Relaxed surfaces of Na2HgSn (Cmcm)

Miller indices refer to the conventional cell with roughly a = 9.4 Å, b = 7.7 Å, c = 6.2 Å. A slab's termination, or an adsorbate's site, needn't be the most stable one. Unless it was free, the lattice is the bulk crystal's, which may come from another functional.

A (001) slab (6 Hg, 12 Na and 6 Sn atoms), relaxed in r2SCAN+rVV10 with the first 12 atoms held:
24
Lattice="6.1277 0 0 -1.1694 6.0151 0 0 0 31.3419" pbc="T T F"
Hg 0 0 11.916
Na 3.027 0.992 13.418
Na 0.396 3.16 13.418
Sn 3.456 4.192 13.418
Hg 0 0 14.92
Sn 1.503 1.823 16.422
Na 4.562 2.855 16.422
Na 1.932 5.023 16.422
Hg 0 0 17.924
Na 3.027 0.992 19.426
Na 0.396 3.16 19.426
Sn 3.456 4.192 19.426
Na 3.087 0.762 7.564
Na 0.159 3.176 7.564
Sn 3.225 3.913 7.862
Hg 4.879 5.919 8.81
Sn 1.482 1.798 10.304
Na 4.557 2.761 10.584
Na 1.84 5 10.584
Hg 0.058 0.071 20.891
Sn 1.598 1.939 22.253
Na 4.654 2.797 22.443
Na 1.858 5.102 22.443
Hg 4.728 5.736 23.923

A (111) slab (6 Hg, 12 Na and 6 Sn atoms), relaxed in r2SCAN+rVV10 with the first 8 atoms held:
24
Lattice="6.1277 0 0 1.1694 8.5016 0 0 0 27.2105" pbc="T T F"
Hg 6.128 4.246 11.661
Na 3.101 6.009 12.023
Na 0.396 0.948 12.832
Sn 3.456 0.218 13.561
Hg 6.128 6.369 13.786
Sn 1.503 4.017 14.012
Na 4.562 3.287 14.741
Na 3.027 6.728 15.55
Na 3.391 1.65 7.919
Hg 4.385 6.976 8.089
Na 1.41 5.51 8.54
Hg 6.318 2.272 9.117
Sn 4.544 4.406 9.28
Sn 2.542 8.425 9.741
Na 5.708 7.684 10.71
Na 2.984 2.502 11.366
Hg 5.01 0.024 15.914
Na 1.885 1.68 16.217
Na 6.482 5.186 17.127
Sn 3.385 4.374 17.625
Hg 4.888 2.182 18.092
Sn 1.334 8.253 18.354
Na 4.354 7.293 18.83
Na 1.622 2.505 19.456
